Relaxed crystal structures

MgCu2Ga (P63/mmc), relaxed in r2SCAN:
{"group": "P6_3/mmc", "cell": {"a": 4.133, "c": 7.926}, "sites": [["Cu", "4f", "1/3", "2/3", 0.5832], ["Mg", "2c", "1/3", "2/3", 0.25], ["Ga", "2a", 0, 0, 0]]}

MgAu2Ga (P63/mmc), relaxed in r2SCAN:
{"group": "P6_3/mmc", "cell": {"a": 4.387, "c": 8.682}, "sites": [["Au", "4f", "1/3", "2/3", 0.5897], ["Mg", "2c", "1/3", "2/3", 0.25], ["Ga", "2a", 0, 0, 0]]}

Pt2GaSn (P63/mmc), relaxed in r2SCAN:
{"group": "P6_3/mmc", "cell": {"a": 4.207, "c": 9.168}, "sites": [["Pt", "4f", "1/3", "2/3", 0.5952], ["Sn", "2c", "1/3", "2/3", 0.25], ["Ga", "2a", 0, 0, 0]]}

PtGaO2 (P63/mmc), relaxed in r2SCAN:
{"group": "P6_3/mmc", "cell": {"a": 2.912, "c": 12.207}, "sites": [["O", "4f", "1/3", "2/3", 0.0833], ["Pt", "2c", "1/3", "2/3", 0.25], ["Ga", "2a", 0, 0, 0]]}
